Relaxed point defects in ScZr3N (Pm-3m)

Each is one defect in a periodic cell, named by the atoms that it adds and removes. Nearby atoms may have rearranged, and its site needn't be the most stable one. Unless it was free, the lattice is the bulk crystal's, which may come from another functional.

One interstitial N atom (N17Sc16Zr48), relaxed in r2SCAN with the lattice free:
81
Lattice="9.1489 0 9.1224 0 9.1489 9.1224 -18.2979 -18.2979 -18.2447" pbc="T T T"
Sc -13.712 -18.292 -13.672
Zr -15.967 -15.962 -13.672
N -11.431 -16.009 -11.393
N -16.014 -11.426 -11.393
Zr -11.477 -15.962 -9.128
Sc -13.722 -13.717 -9.117
Zr -15.967 -11.472 -9.128
Zr -11.426 -11.421 -9.125
Zr -11.433 -13.701 -6.839
Zr -6.862 -13.701 -6.839
Zr -13.706 -11.428 -6.839
N -11.428 -11.423 -6.839
Zr -9.148 -11.429 -6.839
N -6.867 -11.423 -6.839
Zr -11.434 -9.143 -6.839
Zr -6.861 -9.143 -6.839
N -11.428 -6.862 -6.839
N -6.867 -6.862 -6.839
Zr -11.426 -11.421 -4.552
Zr -6.869 -11.421 -4.552
Zr -11.426 -6.865 -4.552
Zr -6.869 -6.865 -4.552
Sc -9.148 -13.707 -4.549
Sc -9.148 -9.143 -4.534
Sc -4.583 -9.143 -4.549
Sc -9.148 -4.578 -4.549
Zr -4.573 -11.426 -2.278
N -6.865 -6.86 -2.271
Zr -4.573 -6.859 -2.278
Zr -11.431 -4.568 -2.278
Zr -6.864 -4.568 -2.278
N -2.282 -2.277 -2.271
Zr -6.863 -9.143 -2.25
Zr -9.148 -6.858 -2.25
Sc -4.563 -9.143 -0.006
Zr -2.277 -6.865 -0.003
Zr -6.818 -6.814 -0.006
Sc -9.148 -4.558 -0.006
Sc -4.573 -4.568 0.005
Zr -6.869 -2.272 -0.003
Zr -2.328 -2.323 -0.006
Sc 0.001 0.006 0.089
N -6.857 -6.852 2.283
Zr -4.557 -6.857 2.283
Zr 0.001 -6.856 2.283
Zr -2.284 -4.584 2.283
Zr 2.287 -4.584 2.283
Zr -4.589 -2.279 2.283
N -2.289 -2.284 2.283
Zr 0.001 -2.231 2.283
Zr -2.236 0.006 2.283
N 0.001 0.006 2.283
Zr 2.239 0.006 2.283
Zr 0.001 2.244 2.283
Sc 0.001 0.006 4.477
Sc -4.573 -4.568 4.562
Zr -2.328 -2.323 4.573
Zr 2.331 -2.323 4.573
Zr -2.328 2.335 4.573
N -2.282 -2.277 6.838
Zr 0.001 -2.279 6.817
N 2.284 -2.277 6.838
Zr 4.576 -2.277 6.845
Zr -2.284 0.006 6.817
Zr 2.286 0.006 6.817
N -2.282 2.289 6.838
Zr 0.001 2.291 6.817
N 2.284 2.289 6.838
Zr 4.576 2.29 6.845
Zr -2.282 4.581 6.845
Zr 2.285 4.581 6.845
Zr 6.865 0.006 6.873
Zr 0.001 6.87 6.873
Sc 0.001 0.006 9.101
Sc 4.566 0.006 9.116
Zr 2.28 2.284 9.119
Sc 0.001 4.571 9.116
Zr 4.56 2.292 11.406
N 6.86 2.297 11.406
N 2.292 6.865 11.406
Sc 4.576 4.581 13.684
